Relaxed crystal structures

CaCO3 (P212121), relaxed in r2SCAN:
{"group": "P2_12_12_1", "cell": {"a": 4.374, "b": 6.599, "c": 8.448}, "sites": [["Ca", "4a", 0.2892, 0.01, 0.0133], ["C", "4a", 0.2719, 0.6326, 0.2476], ["O", "4a", 0.5175, 0.532, 0.2251], ["O", "4a", 0.1186, 0.7037, 0.1308], ["O", "4a", 0.1824, 0.6618, 0.3926]]}

MgCO3 (Pnma), relaxed in r2SCAN:
{"group": "Pnma", "cell": {"a": 5.846, "b": 7.562, "c": 4.338}, "sites": [["Mg", "4a", 0, 0, 0], ["C", "4c", 0.1344, 0.25, 0.4965], ["O", "4c", 0.0479, 0.25, 0.2263], ["O", "8d", 0.183, 0.1031, 0.6317]]}

CaCO3 (P213), relaxed in r2SCAN:
{"group": "P2_13", "cell": {"a": 6.292}, "sites": [["Ca", "4a", 0.0398, 0.0398, 0.0398], ["C", "4a", 0.4757, 0.4757, 0.4757], ["O", "12b", 0.3212, 0.6053, 0.5092]]}

CaCO3 (Pnma), relaxed in r2SCAN:
{"group": "Pnma", "cell": {"a": 6.592, "b": 8.487, "c": 4.435}, "sites": [["Ca", "4a", 0, 0, 0], ["C", "4c", 0.1324, 0.25, 0.4756], ["O", "4c", 0.0357, 0.25, 0.2259], ["O", "8d", 0.181, 0.1178, 0.5993]]}
